Relaxed structures: Pm-3n Nb3Pt(110) on F-43m InSb(110)

3 cells of Nb3Pt(110) on 4 of InSb(110), with [1-11] along [1-10]; the film is strained by +3.3% and +3.3% in the plane and −3.5% along its normal. The learned potential PET-MAD placed the film on the substrate, for up to three pairs of terminations. DFT then relaxed up to 6 Å on each side of the interface, with the rest of the substrate held and the rest of the film rigid, and the same atoms of each slab alone.

The interface (40 In, 72 Nb, 24 Pt and 40 Sb atoms), relaxed in r2SCAN+rVV10:
176
Lattice="9.2313 0 0 0 13.055 0 0 0 48" pbc="T T F"
Sb 0 5.098 6.586
Sb 4.616 5.098 6.586
Sb 0 11.625 6.586
Sb 4.616 11.625 6.586
In 2.305 3.734 7.403
In 6.92 3.734 7.403
In 2.305 10.262 7.403
In 6.92 10.262 7.403
In 0.006 6.472 9.086
In 4.622 6.472 9.086
In 0.006 13 9.086
In 4.622 13 9.086
Sb 2.314 1.583 9.181
Sb 6.93 1.583 9.181
Sb 2.314 8.11 9.181
Sb 6.93 8.11 9.181
In 2.308 3.264 11.455
In 6.923 3.264 11.455
Sb 0 4.896 11.455
Sb 4.616 4.896 11.455
In 2.308 9.791 11.455
In 6.923 9.791 11.455
Sb 0 11.423 11.455
Sb 4.616 11.423 11.455
In 0 0 13.763
In 4.616 0 13.763
Sb 2.308 1.632 13.763
Sb 6.923 1.632 13.763
In 0 6.528 13.763
In 4.616 6.528 13.763
Sb 2.308 8.159 13.763
Sb 6.923 8.159 13.763
In 2.308 3.264 16.071
In 6.923 3.264 16.071
Sb 0 4.896 16.071
Sb 4.616 4.896 16.071
In 2.308 9.791 16.071
In 6.923 9.791 16.071
Sb 0 11.423 16.071
Sb 4.616 11.423 16.071
In 0 0 18.379
In 4.616 0 18.379
Sb 2.308 1.632 18.379
Sb 6.923 1.632 18.379
In 0 6.528 18.379
In 4.616 6.528 18.379
Sb 2.308 8.159 18.379
Sb 6.923 8.159 18.379
In 2.308 3.264 20.686
In 6.923 3.264 20.686
Sb 0 4.896 20.686
Sb 4.616 4.896 20.686
In 2.308 9.791 20.686
In 6.923 9.791 20.686
Sb 0 11.423 20.686
Sb 4.616 11.423 20.686
In 0 0 22.994
In 4.616 0 22.994
Sb 2.308 1.632 22.994
Sb 6.923 1.632 22.994
In 0 6.528 22.994
In 4.616 6.528 22.994
Sb 2.308 8.159 22.994
Sb 6.923 8.159 22.994
In 1.964 3.668 24.808
Sb 4.41 5.011 25.233
Sb 0.209 11.319 25.178
In 6.84 3.346 25.279
In 7.08 9.671 25.312
Sb 8.998 5.289 25.621
In 2.286 9.311 25.685
Sb 4.724 11.22 25.677
Sb 4.537 1.372 26.563
Sb 9.069 1.612 26.644
In 7.868 12.066 27.542
Sb 4.757 7.659 27.648
Sb 8.47 8.467 27.638
In 2.119 12.642 27.576
In 1.96 3.558 27.704
In 5.447 4.222 27.774
Nb 6.7 1.602 28.431
Nb 8.249 3.847 28.445
Nb 0.462 5.996 28.423
Nb 3.544 10.203 28.356
Nb 5.09 12.37 28.436
Nb 2.005 8.121 28.484
Nb 3.622 2.019 29.296
Nb 6.724 6.526 29.312
Nb 6.561 9.738 29.258
Nb 0.503 10.721 29.323
Nb 0.577 1.103 29.378
Nb 3.534 5.51 29.355
Pt 1.216 3.828 30.343
Pt 4.295 8.228 30.342
Pt 2.895 12.355 30.302
Pt 7.37 12.534 30.289
Pt 5.965 3.671 30.38
Pt 9.023 8.002 30.386
Nb 5.111 1.032 31.077
Nb 8.211 2.099 31.09
Nb 8.168 5.362 31.093
Nb 2.047 6.471 31.12
Nb 2.024 9.745 31.085
Nb 5.147 10.84 31.074
Nb 2.062 1.557 31.93
Nb 5.09 5.933 31.89
Nb 8.192 10.29 31.892
Nb 3.581 3.754 31.957
Nb 6.654 8.104 31.951
Nb 0.512 12.442 31.953
Nb 6.68 3.186 32.918
Nb 0.468 4.292 32.914
Nb 0.527 7.551 32.923
Nb 3.557 8.66 32.917
Nb 3.609 11.882 32.909
Nb 6.644 12.988 32.892
Pt 4.351 1.569 33.764
Pt 8.966 1.569 33.767
Pt 2.812 5.92 33.767
Pt 7.428 5.921 33.764
Pt 1.274 10.273 33.764
Pt 5.889 10.272 33.767
Nb 2.043 3.203 34.644
Nb 5.126 4.289 34.645
Nb 5.12 7.555 34.644
Nb 8.203 8.641 34.645
Nb 8.197 11.906 34.644
Nb 2.049 12.992 34.645
Nb 6.657 1.575 35.528
Nb 8.198 3.752 35.528
Nb 0.503 5.927 35.528
Nb 2.044 8.103 35.528
Nb 3.58 10.278 35.528
Nb 5.121 12.455 35.528
Nb 0.502 1.029 36.405
Nb 3.586 2.114 36.409
Nb 3.579 5.381 36.405
Nb 6.663 6.465 36.409
Nb 6.657 9.732 36.405
Nb 0.508 10.817 36.409
Pt 5.913 3.737 37.309
Pt 1.26 3.763 37.306
Pt 4.337 8.115 37.306
Pt 8.99 8.089 37.309
Pt 2.836 12.44 37.309
Pt 7.414 12.466 37.306
Nb 5.202 0.982 38.159
Nb 8.13 2.172 38.158
Nb 8.28 5.333 38.159
Nb 1.976 6.524 38.158
Nb 2.125 9.685 38.159
Nb 5.053 10.875 38.158
Nb 2.058 1.563 38.952
Nb 3.568 3.759 38.959
Nb 5.135 5.915 38.952
Nb 6.645 8.11 38.959
Nb 8.212 10.267 38.952
Nb 0.491 12.462 38.959
Nb 6.622 3.247 40.061
Nb 0.561 4.273 40.069
Nb 0.468 7.598 40.061
Nb 3.639 8.625 40.069
Nb 3.545 11.95 40.061
Nb 6.716 12.976 40.069
Pt 4.5 1.49 40.611
Pt 8.856 1.695 40.61
Pt 7.577 5.841 40.611
Pt 2.702 6.047 40.61
Pt 1.423 10.193 40.611
Pt 5.779 10.399 40.61
Nb 1.665 0.452 41.494
Nb 2.661 3.009 41.501
Nb 4.743 4.804 41.494
Nb 5.738 7.361 41.501
Nb 7.82 9.155 41.494
Nb 8.815 11.712 41.501

The strained slab of Pm-3n Nb3Pt(110) alone (72 Nb and 24 Pt atoms), relaxed in r2SCAN+rVV10:
96
Lattice="9.2313 0 0 0 13.055 0 0 0 25.92" pbc="T T F"
Nb 6.713 1.542 6.612
Nb 8.14 3.656 6.557
Nb 2.042 8.102 6.607
Nb 3.57 10.162 6.594
Nb 0.462 5.853 6.735
Nb 5.057 12.417 6.703
Nb 0.595 1.003 7.294
Nb 3.578 2.157 7.296
Nb 3.584 5.304 7.296
Nb 6.55 6.405 7.297
Nb 6.715 9.704 7.285
Nb 0.451 10.81 7.282
Pt 8.848 8.123 7.937
Pt 7.518 12.354 7.919
Pt 1.291 3.604 7.954
Pt 5.819 3.733 7.954
Pt 4.424 7.997 7.963
Pt 2.671 12.399 7.954
Nb 5.081 0.957 8.916
Nb 8.201 2.034 8.937
Nb 8.161 5.324 8.918
Nb 2.027 6.411 8.921
Nb 1.984 9.678 8.934
Nb 5.107 10.749 8.917
Nb 2.023 1.483 9.839
Nb 3.542 3.676 9.831
Nb 5.096 5.851 9.848
Nb 8.149 10.203 9.841
Nb 0.46 12.383 9.85
Nb 6.636 8.02 9.858
Nb 6.611 3.142 10.7
Nb 0.49 4.221 10.714
Nb 0.467 7.498 10.717
Nb 3.567 8.57 10.706
Nb 3.547 11.839 10.719
Nb 6.644 12.921 10.712
Pt 4.325 1.507 11.615
Pt 8.94 1.506 11.618
Pt 2.786 5.858 11.618
Pt 7.403 5.858 11.615
Pt 1.248 10.21 11.615
Pt 5.863 10.209 11.618
Nb 2.017 3.14 12.495
Nb 5.1 4.226 12.496
Nb 5.094 7.492 12.495
Nb 8.177 8.578 12.496
Nb 8.171 11.844 12.495
Nb 2.023 12.93 12.496
Nb 6.631 1.512 13.379
Nb 8.172 3.689 13.379
Nb 0.477 5.864 13.379
Nb 2.018 8.04 13.379
Nb 3.554 10.216 13.379
Nb 5.095 12.392 13.379
Nb 0.477 0.966 14.256
Nb 3.56 2.051 14.26
Nb 3.554 5.318 14.256
Nb 6.637 6.402 14.26
Nb 6.631 9.67 14.256
Nb 0.483 10.754 14.26
Pt 1.234 3.7 15.157
Pt 5.887 3.674 15.16
Pt 8.964 8.026 15.16
Pt 4.311 8.052 15.157
Pt 2.81 12.377 15.16
Pt 7.388 12.403 15.157
Nb 5.177 0.919 16.01
Nb 8.104 2.109 16.01
Nb 8.254 5.271 16.01
Nb 1.95 6.461 16.01
Nb 2.1 9.622 16.01
Nb 5.027 10.813 16.01
Nb 2.032 1.5 16.803
Nb 3.542 3.696 16.81
Nb 5.109 5.852 16.803
Nb 6.619 8.047 16.81
Nb 8.186 10.204 16.803
Nb 0.465 12.399 16.81
Nb 6.596 3.184 17.912
Nb 0.536 4.21 17.921
Nb 0.442 7.536 17.912
Nb 3.613 8.562 17.921
Nb 3.519 11.887 17.912
Nb 6.69 12.914 17.921
Pt 4.474 1.427 18.463
Pt 8.83 1.632 18.461
Pt 7.551 5.779 18.463
Pt 2.676 5.984 18.461
Pt 1.397 10.13 18.463
Pt 5.753 10.336 18.461
Nb 1.64 0.389 19.346
Nb 4.717 4.741 19.346
Nb 7.794 9.092 19.346
Nb 2.635 2.946 19.352
Nb 5.712 7.298 19.352
Nb 8.789 11.649 19.352

The interface (40 In, 72 Nb, 24 Pt and 40 Sb atoms), relaxed in r2SCAN+rVV10:
176
Lattice="9.2313 0 0 0 13.055 0 0 0 50.4" pbc="T T F"
Sb 0 5.098 7.421
Sb 4.616 5.098 7.421
Sb 0 11.625 7.421
Sb 4.616 11.625 7.421
In 2.305 3.734 8.238
In 6.92 3.734 8.238
In 2.305 10.262 8.238
In 6.92 10.262 8.238
In 0.006 6.472 9.922
In 4.622 6.472 9.922
In 0.006 13 9.922
In 4.622 13 9.922
Sb 2.314 1.583 10.016
Sb 6.93 1.583 10.016
Sb 2.314 8.11 10.016
Sb 6.93 8.11 10.016
In 2.308 3.264 12.291
In 6.923 3.264 12.291
Sb 0 4.896 12.291
Sb 4.616 4.896 12.291
In 2.308 9.791 12.291
In 6.923 9.791 12.291
Sb 0 11.423 12.291
Sb 4.616 11.423 12.291
In 0 0 14.598
In 4.616 0 14.598
Sb 2.308 1.632 14.598
Sb 6.923 1.632 14.598
In 0 6.528 14.598
In 4.616 6.528 14.598
Sb 2.308 8.159 14.598
Sb 6.923 8.159 14.598
In 2.308 3.264 16.906
In 6.923 3.264 16.906
Sb 0 4.896 16.906
Sb 4.616 4.896 16.906
In 2.308 9.791 16.906
In 6.923 9.791 16.906
Sb 0 11.423 16.906
Sb 4.616 11.423 16.906
In 0 0 19.214
In 4.616 0 19.214
Sb 2.308 1.632 19.214
Sb 6.923 1.632 19.214
In 0 6.528 19.214
In 4.616 6.528 19.214
Sb 2.308 8.159 19.214
Sb 6.923 8.159 19.214
In 2.308 3.264 21.522
In 6.923 3.264 21.522
Sb 0 4.896 21.522
Sb 4.616 4.896 21.522
In 2.308 9.791 21.522
In 6.923 9.791 21.522
Sb 0 11.423 21.522
Sb 4.616 11.423 21.522
In 0 0 23.83
In 4.616 0 23.83
Sb 2.308 1.632 23.83
Sb 6.923 1.632 23.83
In 0 6.528 23.83
In 4.616 6.528 23.83
Sb 2.308 8.159 23.83
Sb 6.923 8.159 23.83
Sb 4.552 4.779 25.977
Sb 0.037 11.287 26.01
In 2.148 3.304 26.05
In 6.849 9.838 26.077
In 6.92 3.244 26.17
Sb 9.146 4.986 26.195
Sb 4.606 11.553 26.244
In 2.414 9.715 26.263
In 4.764 5.986 28.436
Sb 1.903 1.912 28.513
Sb 6.665 8.37 28.508
In 0.136 12.517 28.47
In 4.807 12.532 28.917
In 0.29 5.435 28.96
Sb 6.526 2.917 29.052
Sb 2.634 8.802 29.09
Pt 8.778 1.665 30.108
Pt 4.121 1.841 30.126
Pt 7.129 6.135 30.116
Pt 2.642 6.131 30.169
Pt 5.826 10.382 30.223
Pt 0.94 10.583 30.255
Nb 4.79 7.803 30.822
Nb 1.975 0.062 30.855
Nb 1.788 3.552 30.851
Nb 8.168 8.763 30.882
Nb 7.802 12.137 30.916
Nb 4.973 4.403 30.954
Nb 8.003 3.938 31.612
Nb 6.464 1.727 31.701
Nb 3.384 10.45 31.661
Nb 0.259 6.142 31.764
Nb 1.818 8.299 31.803
Nb 4.88 12.635 31.773
Nb 0.347 1.201 32.616
Nb 6.426 6.721 32.643
Nb 3.283 2.347 32.652
Nb 3.42 5.574 32.69
Nb 6.532 9.875 32.702
Nb 0.211 11.054 32.72
Pt 1.034 3.941 33.502
Pt 5.685 3.929 33.51
Pt 4.157 8.292 33.503
Pt 2.583 12.619 33.51
Pt 7.201 12.66 33.542
Pt 8.761 8.282 33.566
Nb 4.903 1.218 34.369
Nb 7.966 2.312 34.353
Nb 7.982 5.547 34.36
Nb 1.821 6.654 34.382
Nb 1.849 9.928 34.374
Nb 4.885 11.015 34.361
Nb 1.826 1.767 35.304
Nb 3.362 3.942 35.304
Nb 4.903 6.119 35.304
Nb 6.439 8.294 35.304
Nb 7.98 10.47 35.304
Nb 0.285 12.645 35.304
Nb 6.445 0.129 36.185
Nb 6.439 3.396 36.182
Nb 0.291 4.481 36.185
Nb 0.285 7.748 36.182
Nb 3.368 8.832 36.185
Nb 3.362 12.1 36.182
Pt 4.133 1.761 37.061
Pt 8.748 1.76 37.064
Pt 2.594 6.112 37.064
Pt 7.211 6.112 37.061
Pt 1.056 10.464 37.061
Pt 5.671 10.463 37.064
Nb 1.831 0.129 37.942
Nb 1.825 3.394 37.941
Nb 4.908 4.48 37.942
Nb 4.902 7.746 37.941
Nb 7.985 8.832 37.942
Nb 7.979 12.097 37.941
Nb 6.44 1.763 38.827
Nb 7.98 3.94 38.829
Nb 0.286 6.115 38.827
Nb 1.826 8.292 38.829
Nb 3.363 10.467 38.827
Nb 4.903 12.643 38.829
Nb 0.281 1.221 39.752
Nb 3.366 2.303 39.761
Nb 3.358 5.573 39.752
Nb 6.443 6.655 39.761
Nb 6.435 9.925 39.752
Nb 0.288 11.006 39.761
Pt 5.71 3.904 40.478
Pt 1.016 3.968 40.476
Pt 4.093 8.319 40.476
Pt 8.787 8.256 40.478
Pt 2.633 12.607 40.478
Pt 7.17 12.671 40.476
Nb 4.926 1.202 41.644
Nb 7.966 2.319 41.641
Nb 8.003 5.554 41.644
Nb 1.812 6.671 41.641
Nb 1.849 9.906 41.644
Nb 4.889 11.023 41.641
Nb 1.826 1.765 42.234
Nb 3.359 3.945 42.242
Nb 4.903 6.117 42.234
Nb 6.436 8.296 42.242
Nb 7.98 10.469 42.234
Nb 0.282 12.648 42.242
Nb 6.621 0.018 43.043
Nb 6.266 3.51 43.038
Nb 0.467 4.37 43.043
Nb 0.111 7.862 43.038
Nb 3.544 8.722 43.043
Nb 3.188 12.213 43.038

The strained slab of Pm-3n Nb3Pt(110) alone (72 Nb and 24 Pt atoms), relaxed in r2SCAN+rVV10:
96
Lattice="9.2313 0 0 0 13.055 0 0 0 25.92" pbc="T T F"
Pt 8.858 1.658 6.588
Pt 3.986 1.834 6.588
Pt 2.704 6.01 6.588
Pt 7.063 6.186 6.588
Pt 5.781 10.362 6.588
Pt 0.909 10.538 6.588
Nb 1.943 0.021 7.116
Nb 1.671 3.475 7.117
Nb 5.02 4.372 7.116
Nb 4.749 7.827 7.117
Nb 8.097 8.724 7.116
Nb 7.826 12.178 7.117
Nb 6.425 1.75 8.016
Nb 7.963 3.926 8.001
Nb 0.27 6.102 8.016
Nb 1.809 8.278 8.001
Nb 3.348 10.453 8.016
Nb 4.886 12.629 8.001
Nb 0.376 1.133 8.941
Nb 3.243 2.366 8.942
Nb 3.453 5.484 8.941
Nb 6.32 6.718 8.942
Nb 6.53 9.836 8.941
Nb 0.166 11.07 8.942
Pt 1.021 3.935 9.783
Pt 5.673 3.916 9.784
Pt 4.098 8.287 9.783
Pt 8.75 8.268 9.784
Pt 2.596 12.62 9.784
Pt 7.175 12.639 9.783
Nb 4.892 1.202 10.629
Nb 7.958 2.298 10.628
Nb 7.969 5.554 10.629
Nb 1.804 6.65 10.628
Nb 1.815 9.905 10.629
Nb 4.881 11.002 10.628
Nb 1.809 1.753 11.566
Nb 3.345 3.928 11.566
Nb 4.886 6.104 11.566
Nb 6.422 8.28 11.566
Nb 7.963 10.456 11.566
Nb 0.268 12.631 11.566
Nb 6.428 0.115 12.447
Nb 6.422 3.382 12.443
Nb 0.274 4.466 12.447
Nb 0.268 7.734 12.443
Nb 3.351 8.818 12.447
Nb 3.345 12.085 12.443
Pt 4.117 1.746 13.322
Pt 8.731 1.746 13.325
Pt 2.577 6.098 13.325
Pt 7.194 6.098 13.322
Pt 1.039 10.45 13.322
Pt 5.654 10.449 13.325
Nb 1.814 0.114 14.203
Nb 1.808 3.38 14.202
Nb 4.891 4.466 14.203
Nb 4.885 7.732 14.202
Nb 7.968 8.818 14.203
Nb 7.962 12.083 14.202
Nb 6.423 1.749 15.088
Nb 7.963 3.926 15.09
Nb 0.269 6.101 15.088
Nb 1.809 8.278 15.09
Nb 3.346 10.453 15.088
Nb 4.886 12.629 15.09
Nb 0.264 1.207 16.014
Nb 3.349 2.289 16.022
Nb 3.341 5.559 16.014
Nb 6.426 6.641 16.022
Nb 6.418 9.911 16.014
Nb 0.272 10.992 16.022
Pt 5.693 3.89 16.739
Pt 0.999 3.954 16.737
Pt 8.77 8.242 16.739
Pt 4.076 8.305 16.737
Pt 2.616 12.593 16.739
Pt 7.153 12.657 16.737
Nb 4.909 1.188 17.906
Nb 7.949 2.305 17.902
Nb 7.986 5.54 17.906
Nb 1.795 6.657 17.902
Nb 1.832 9.892 17.906
Nb 4.872 11.009 17.902
Nb 1.809 1.751 18.496
Nb 3.342 3.93 18.503
Nb 4.886 6.103 18.496
Nb 6.419 8.282 18.503
Nb 7.963 10.454 18.496
Nb 0.265 12.634 18.503
Nb 6.604 0.004 19.304
Nb 6.249 3.496 19.299
Nb 0.45 4.356 19.304
Nb 0.094 7.848 19.299
Nb 3.527 8.708 19.304
Nb 3.171 12.199 19.299

The interface (40 In, 72 Nb, 24 Pt and 40 Sb atoms), relaxed in r2SCAN+rVV10:
176
Lattice="9.2313 0 0 0 13.055 0 0 0 48" pbc="T T F"
Sb 0 5.098 6.574
Sb 4.616 5.098 6.574
Sb 0 11.625 6.574
Sb 4.616 11.625 6.574
In 2.305 3.734 7.391
In 6.92 3.734 7.391
In 2.305 10.262 7.391
In 6.92 10.262 7.391
In 0.006 6.472 9.075
In 4.622 6.472 9.075
In 0.006 13 9.075
In 4.622 13 9.075
Sb 2.314 1.583 9.169
Sb 6.93 1.583 9.169
Sb 2.314 8.11 9.169
Sb 6.93 8.11 9.169
In 2.308 3.264 11.443
In 6.923 3.264 11.443
Sb 0 4.896 11.443
Sb 4.616 4.896 11.443
In 2.308 9.791 11.443
In 6.923 9.791 11.443
Sb 0 11.423 11.443
Sb 4.616 11.423 11.443
In 0 0 13.751
In 4.616 0 13.751
Sb 2.308 1.632 13.751
Sb 6.923 1.632 13.751
In 0 6.528 13.751
In 4.616 6.528 13.751
Sb 2.308 8.159 13.751
Sb 6.923 8.159 13.751
In 2.308 3.264 16.059
In 6.923 3.264 16.059
Sb 0 4.896 16.059
Sb 4.616 4.896 16.059
In 2.308 9.791 16.059
In 6.923 9.791 16.059
Sb 0 11.423 16.059
Sb 4.616 11.423 16.059
In 0 0 18.367
In 4.616 0 18.367
Sb 2.308 1.632 18.367
Sb 6.923 1.632 18.367
In 0 6.528 18.367
In 4.616 6.528 18.367
Sb 2.308 8.159 18.367
Sb 6.923 8.159 18.367
In 2.308 3.264 20.674
In 6.923 3.264 20.674
Sb 0 4.896 20.674
Sb 4.616 4.896 20.674
In 2.308 9.791 20.674
In 6.923 9.791 20.674
Sb 0 11.423 20.674
Sb 4.616 11.423 20.674
In 0 0 22.982
In 4.616 0 22.982
Sb 2.308 1.632 22.982
Sb 6.923 1.632 22.982
In 0 6.528 22.982
In 4.616 6.528 22.982
Sb 2.308 8.159 22.982
Sb 6.923 8.159 22.982
In 7.132 10.082 24.879
In 6.733 3.467 25.228
Sb 0.103 4.706 25.171
In 2.562 9.657 25.268
Sb 0.319 11.363 25.302
Sb 4.814 11.608 25.337
In 2.586 3.264 25.607
Sb 4.687 5.536 25.855
Sb 1.71 0.552 26.882
In 7.261 12.737 26.866
Sb 7.566 8.258 27.019
In 4.314 8.355 26.967
In 8.662 5.452 27.78
Sb 6.028 2.28 27.876
Sb 1.337 8.392 27.957
In 4.219 12.47 27.997
Nb 8.908 10.933 28.441
Nb 2.778 5.24 28.458
Nb 2.951 2.522 28.576
Nb 5.873 6.564 28.576
Nb 6.136 10.13 28.638
Nb 8.976 1.33 28.668
Pt 1.919 12.632 29.55
Pt 0.562 3.838 29.63
Pt 5.183 4.121 29.624
Pt 3.725 8.325 29.64
Pt 6.715 12.732 29.643
Pt 8.182 8.263 29.672
Nb 1.371 6.595 30.278
Nb 1.282 10.009 30.321
Nb 4.391 1.291 30.376
Nb 7.446 2.401 30.425
Nb 7.478 5.583 30.404
Nb 4.401 10.973 30.413
Nb 1.328 1.769 31.22
Nb 2.879 3.992 31.224
Nb 4.373 6.179 31.246
Nb 7.456 10.511 31.17
Nb 8.963 12.713 31.233
Nb 5.955 8.285 31.262
Nb 9.109 7.771 32.124
Nb 2.857 12.119 32.127
Nb 5.876 0.174 32.161
Nb 5.917 3.404 32.172
Nb 9.019 4.553 32.183
Nb 2.789 8.899 32.16
Pt 3.611 1.786 33.035
Pt 8.244 1.798 33.032
Pt 2.096 6.144 33.017
Pt 6.702 6.142 33.021
Pt 0.53 10.515 33.015
Pt 5.168 10.503 33.029
Nb 1.32 0.163 33.914
Nb 1.314 3.429 33.913
Nb 4.397 4.515 33.914
Nb 4.391 7.78 33.913
Nb 7.474 8.867 33.914
Nb 7.468 12.132 33.913
Nb 5.928 1.801 34.797
Nb 7.469 3.977 34.797
Nb 9.005 6.152 34.797
Nb 1.315 8.329 34.797
Nb 2.851 10.504 34.797
Nb 4.392 12.681 34.797
Nb 9.005 1.255 35.674
Nb 2.857 2.339 35.678
Nb 2.851 5.607 35.674
Nb 5.934 6.691 35.678
Nb 5.928 9.958 35.674
Nb 9.011 11.043 35.678
Pt 0.545 3.971 36.553
Pt 5.16 3.97 36.556
Pt 3.622 8.323 36.553
Pt 8.237 8.322 36.556
Pt 2.083 12.674 36.556
Pt 6.699 12.674 36.553
Nb 4.36 1.27 37.47
Nb 7.499 2.317 37.469
Nb 7.437 5.621 37.47
Nb 1.345 6.669 37.469
Nb 1.283 9.973 37.47
Nb 4.422 11.02 37.469
Nb 1.314 1.8 38.28
Nb 2.855 3.974 38.28
Nb 4.391 6.152 38.28
Nb 5.932 8.326 38.28
Nb 7.468 10.504 38.28
Nb 9.009 12.678 38.28
Nb 5.949 0.147 39.182
Nb 5.908 3.433 39.179
Nb 9.026 4.498 39.182
Nb 8.985 7.785 39.179
Nb 2.871 8.85 39.182
Nb 2.831 12.137 39.179
Pt 8.323 1.736 40.173
Pt 3.536 1.848 40.165
Pt 2.169 6.087 40.173
Pt 6.613 6.2 40.165
Pt 5.246 10.439 40.173
Pt 0.459 10.552 40.165
Nb 1.274 0.196 40.821
Nb 1.369 3.411 40.826
Nb 4.351 4.547 40.821
Nb 4.446 7.762 40.826
Nb 7.428 8.899 40.821
Nb 7.523 12.114 40.826
Nb 5.929 1.81 41.52
Nb 7.479 3.976 41.516
Nb 9.006 6.162 41.52
Nb 1.325 8.328 41.516
Nb 2.851 10.514 41.52
Nb 4.402 12.679 41.516

The strained slab of Pm-3n Nb3Pt(110) alone (72 Nb and 24 Pt atoms), relaxed in r2SCAN+rVV10:
96
Lattice="9.2313 0 0 0 13.055 0 0 0 25.92" pbc="T T F"
Nb 0.102 1.645 6.579
Nb 2.623 2.16 6.609
Nb 3.111 5.867 6.6
Nb 5.619 6.361 6.574
Nb 5.995 9.758 6.697
Nb 8.979 11.322 6.699
Pt 5.095 3.885 7.499
Pt 0.62 4.13 7.503
Pt 3.754 8.419 7.46
Pt 8.254 8.46 7.516
Pt 6.72 12.628 7.519
Pt 1.987 12.661 7.46
Nb 1.323 9.957 8.124
Nb 4.426 11.12 8.124
Nb 4.382 1.27 8.181
Nb 7.495 2.325 8.161
Nb 7.476 5.702 8.163
Nb 1.349 6.75 8.176
Nb 2.865 4.017 9.079
Nb 1.332 1.832 9.162
Nb 4.411 6.197 9.16
Nb 5.952 8.369 9.165
Nb 7.486 10.543 9.175
Nb 9.022 12.716 9.167
Nb 5.91 0.266 10.021
Nb 5.994 3.451 9.998
Nb 8.975 4.58 10.005
Nb 9.061 7.763 10.017
Nb 2.822 8.926 9.976
Nb 2.92 12.153 9.976
Pt 3.65 1.862 10.857
Pt 8.253 1.867 10.863
Pt 2.089 6.168 10.858
Pt 6.716 6.163 10.863
Pt 0.587 10.518 10.85
Pt 5.154 10.564 10.851
Nb 1.335 0.203 11.758
Nb 1.329 3.469 11.757
Nb 4.412 4.555 11.758
Nb 4.406 7.82 11.757
Nb 7.489 8.907 11.758
Nb 7.483 12.172 11.757
Nb 5.943 1.841 12.641
Nb 7.484 4.017 12.641
Nb 9.02 6.192 12.641
Nb 1.33 8.369 12.641
Nb 2.866 10.544 12.641
Nb 4.407 12.721 12.641
Nb 9.02 1.295 13.518
Nb 2.871 2.379 13.522
Nb 2.865 5.647 13.518
Nb 5.948 6.731 13.522
Nb 5.942 9.998 13.518
Nb 9.025 11.083 13.522
Pt 0.56 4.011 14.397
Pt 5.175 4.01 14.401
Pt 3.637 8.363 14.397
Pt 8.252 8.362 14.401
Pt 2.098 12.714 14.401
Pt 6.714 12.714 14.397
Nb 4.374 1.31 15.314
Nb 7.513 2.357 15.313
Nb 7.452 5.661 15.314
Nb 1.359 6.709 15.313
Nb 1.297 10.013 15.314
Nb 4.436 11.06 15.313
Nb 1.329 1.84 16.124
Nb 2.87 4.014 16.124
Nb 4.406 6.192 16.124
Nb 5.947 8.366 16.124
Nb 7.483 10.544 16.124
Nb 9.024 12.718 16.124
Nb 5.963 0.187 17.026
Nb 5.922 3.473 17.023
Nb 9.04 4.538 17.026
Nb 8.999 7.825 17.023
Nb 2.886 8.89 17.026
Nb 2.845 12.177 17.023
Pt 8.338 1.776 18.017
Pt 3.551 1.888 18.009
Pt 2.184 6.127 18.017
Pt 6.628 6.24 18.009
Pt 5.261 10.479 18.017
Pt 0.474 10.592 18.009
Nb 1.289 0.236 18.665
Nb 1.383 3.451 18.67
Nb 4.366 4.587 18.665
Nb 4.46 7.803 18.67
Nb 7.443 8.939 18.665
Nb 7.537 12.154 18.67
Nb 5.943 1.851 19.364
Nb 7.494 4.016 19.36
Nb 9.02 6.202 19.364
Nb 1.34 8.368 19.36
Nb 2.866 10.554 19.364
Nb 4.417 12.719 19.36
